Relaxed crystal structures

LiMn2(PO4)2·2H2O (P1), relaxed in r2SCAN+U:
{"group": "P1", "cell": {"a": 5.01, "b": 5.445, "c": 7.58, "alpha": 104.21, "beta": 104.46, "gamma": 98.65}, "sites": [["Li", "1a", 0.0006, 0.0072, 0.0023], ["Mn", "1a", 0.4184, 0.6218, 0.0834], ["Mn", "1a", 0.8947, 0.1088, 0.5772], ["H", "1a", 0.0165, 0.6363, 0.7595], ["H", "1a", 0.7956, 0.5593, 0.3802], ["H", "1a", 0.8312, 0.471, 0.8581], ["H", "1a", 0.9795, 0.7462, 0.2975], ["P", "1a", 0.3236, 0.1899, 0.3357], ["P", "1a", 0.4806, 0.0534, 0.8261], ["O", "1a", 0.012, 0.4992, 0.8216], ["O", "1a", 0.1486, 0.9767, 0.7633], ["O", "1a", 0.1977, 0.2545, 0.5023], ["O", "1a", 0.215, 0.8986, 0.221], ["O", "1a", 0.2316, 0.3402, 0.1942], ["O", "1a", 0.5815, 0.3475, 0.9157], ["O", "1a", 0.5887, 0.9652, 0.6518], ["O", "1a", 0.5951, 0.9089, 0.9674], ["O", "1a", 0.6515, 0.2626, 0.4168], ["O", "1a", 0.81, 0.7207, 0.3429]]}

Li3Mn2TaO6 (Fddd), relaxed in r2SCAN+U:
{"group": "Fddd", "origin": 2, "cell": {"a": 5.935, "b": 8.93, "c": 17.916}, "sites": [["Ta", "8a", 0.125, 0.125, 0.125], ["Li", "8b", 0.125, 0.625, 0.125], ["Li", "16g", 0.125, 0.125, 0.2941], ["Mn", "16g", 0.125, 0.625, 0.2872], ["O", "16f", 0.125, 0.3492, 0.125], ["O", "32h", 0.1146, 0.378, 0.2968]]}

Li2MnZrO4 (I-4m2), relaxed in r2SCAN+U:
{"group": "I-4m2", "cell": {"a": 4.24, "c": 9.306}, "sites": [["Zr", "2a", 0, 0, 0], ["Li", "2b", 0, 0, 0.5], ["Mn", "2c", 0, 0.5, 0.25], ["Li", "2d", 0, 0.5, 0.75], ["O", "4e", 0, 0, 0.2235], ["O", "4f", 0, 0.5, 0.002]]}

Li2MnSc2O5 (C2/m), relaxed in r2SCAN+U:
{"group": "I2/m", "cell": {"a": 6.911, "b": 4.269, "c": 6.9, "beta": 90.15}, "sites": [["Mn", "2a", 0, 0, 0], ["Sc", "4i", 0.4109, 0, 0.1983], ["Li", "4i", 0.7942, 0, 0.3957], ["O", "2b", 0, 0.5, 0], ["O", "4i", 0.3153, 0, 0.9087], ["O", "4i", 0.1125, 0, 0.2924]]}

Li6MnO4 (P42/nmc), relaxed in r2SCAN+U:
{"group": "P4_2/nmc", "origin": 1, "cell": {"a": 6.594, "c": 4.643}, "sites": [["Mn", "2a", 0, 0, 0], ["Li", "4d", 0, 0.5, -0.0341], ["Li", "8f", 0.2841, 0.2841, 0], ["O", "8g", 0, 0.2666, 0.2243]]}

Li2MgMnSc2O6 (Fddd), relaxed in r2SCAN+U:
{"group": "Fddd", "origin": 2, "cell": {"a": 6.033, "b": 8.856, "c": 18.084}, "sites": [["Mn", "8a", 0.125, 0.125, 0.125], ["Mg", "8b", 0.125, 0.625, 0.125], ["Li", "16g", 0.125, 0.125, 0.2893], ["Sc", "16g", 0.125, 0.625, 0.2939], ["O", "16f", 0.125, 0.3802, 0.125], ["O", "32h", 0.1349, 0.3869, 0.2918]]}

Li4Mg2Mn2Sc3AlO12 (C2), relaxed in r2SCAN+U:
{"group": "C2", "cell": {"a": 5.953, "b": 17.856, "c": 5.334, "beta": 124.7}, "sites": [["Mn", "2a", 0, 0, 0], ["Mn", "2b", 0, 0.2539, 0.5], ["Mg", "2a", 0, 0.5001, 0], ["Mg", "2b", 0, 0.7532, 0.5], ["Li", "2a", 0, 0.1695, 0], ["Li", "2a", 0, 0.8376, 0], ["Li", "2b", 0, 0.0876, 0.5], ["Li", "2b", 0, 0.4138, 0.5], ["Al", "2a", 0, 0.3332, 0], ["Sc", "2a", 0, 0.6728, 0], ["Sc", "2b", 0, 0.5833, 0.5], ["Sc", "2b", 0, 0.9188, 0.5], ["O", "4c", 0.2521, 0.001, 0.5057], ["O", "4c", 0.2712, 0.1693, 0.5241], ["O", "4c", 0.2738, 0.8347, 0.5625], ["O", "4c", 0.2471, 0.2567, 0.0111], ["O", "4c", 0.2699, 0.0852, 0.0199], ["O", "4c", 0.2425, 0.4135, 0.0182]]}

Li3MnScTiO6 (C2), relaxed in r2SCAN+U:
{"group": "C2", "cell": {"a": 5.265, "b": 9.156, "c": 5.158, "beta": 109.62}, "sites": [["Mn", "2a", 0, 0.5, 0], ["Sc", "2a", 0, 0.1652, 0], ["Ti", "2a", 0, 0.832, 0], ["Li", "2b", 0, -0.0179, 0.5], ["Li", "2b", 0, 0.3357, 0.5], ["Li", "2b", 0, 0.6734, 0.5], ["O", "4c", 0.2221, 0.9911, 0.2332], ["O", "4c", 0.2645, 0.3271, 0.2292], ["O", "4c", 0.2389, 0.6819, 0.2298]]}

Li4Mg2Mn2Sc3AlO12 (P2), relaxed in r2SCAN+U:
{"group": "P2", "cell": {"a": 5.171, "b": 9.183, "c": 5.147, "beta": 107.7}, "sites": [["Mn", "1a", 0, 0, 0], ["Mg", "1d", 0.5, -0.0047, 0.5], ["Li", "1b", 0, 0.1645, 0.5], ["Li", "1c", 0.5, 0.1618, 0], ["Al", "1a", 0, 0.32, 0], ["Sc", "1d", 0.5, 0.3194, 0.5], ["Mn", "1c", 0.5, 0.4917, 0], ["Mg", "1b", 0, 0.4888, 0.5], ["Li", "1a", 0, 0.6418, 0], ["Li", "1d", 0.5, 0.6686, 0.5], ["Sc", "1b", 0, 0.8194, 0.5], ["Sc", "1c", 0.5, 0.8183, 0], ["O", "2e", 0.2592, 0.9771, 0.7427], ["O", "2e", 0.2438, 0.1694, 0.241], ["O", "2e", 0.2335, 0.3245, 0.7573], ["O", "2e", 0.2262, 0.4654, 0.2386], ["O", "2e", 0.2465, 0.6579, 0.7421], ["O", "2e", 0.2568, 0.8286, 0.2555]]}
